Relaxed structures: Au10In3 with Pb on 1 of 6 In sites

The cell and atoms relaxed within their starting symmetry. The learned potential PET-MAD chose the sites of any additives.

The crystal (Au20In5Pb), relaxed in r2SCAN:
{"group": "Pm", "cell": {"a": 10.648, "b": 4.689, "c": 11.038, "beta": 117.49}, "sites": [["Au", "1a", 0.0282, 0, 0.4489], ["Au", "1a", 0.1638, 0, 0.0272], ["Au", "1a", 0.3396, 0, 0.6796], ["Au", "1a", 0.4175, 0, 0.0017], ["Au", "1a", 0.5106, 0, 0.2931], ["Au", "1a", 0.5632, 0, 0.5896], ["Au", "1a", 0.7416, 0, 0.2161], ["Au", "1a", 0.7958, 0, 0.5188], ["Au", "1a", 0.8639, 0, 0.8114], ["Au", "1a", 0.9263, 0, 0.0981], ["Au", "1b", 0.0442, 0.5, 0.8506], ["Au", "1b", 0.0908, 0.5, 0.1284], ["Au", "1b", 0.2121, 0.5, 0.5089], ["Au", "1b", 0.3043, 0.5, 0.8242], ["Au", "1b", 0.4451, 0.5, 0.4138], ["Au", "1b", 0.5039, 0.5, 0.7072], ["Au", "1b", 0.5978, 0.5, 0.0444], ["Au", "1b", 0.6833, 0.5, 0.3363], ["Au", "1b", 0.7914, 0.5, 0.9251], ["Au", "1b", 0.9751, 0.5, 0.5667], ["In", "1a", 0.112, 0, 0.7421], ["In", "1a", 0.6225, 0, 0.897], ["In", "1b", 0.3615, 0.5, 0.1249], ["In", "1b", 0.7412, 0.5, 0.6368], ["In", "1b", 0.9221, 0.5, 0.2679], ["Pb", "1a", 0.2422, 0, 0.3413]]}
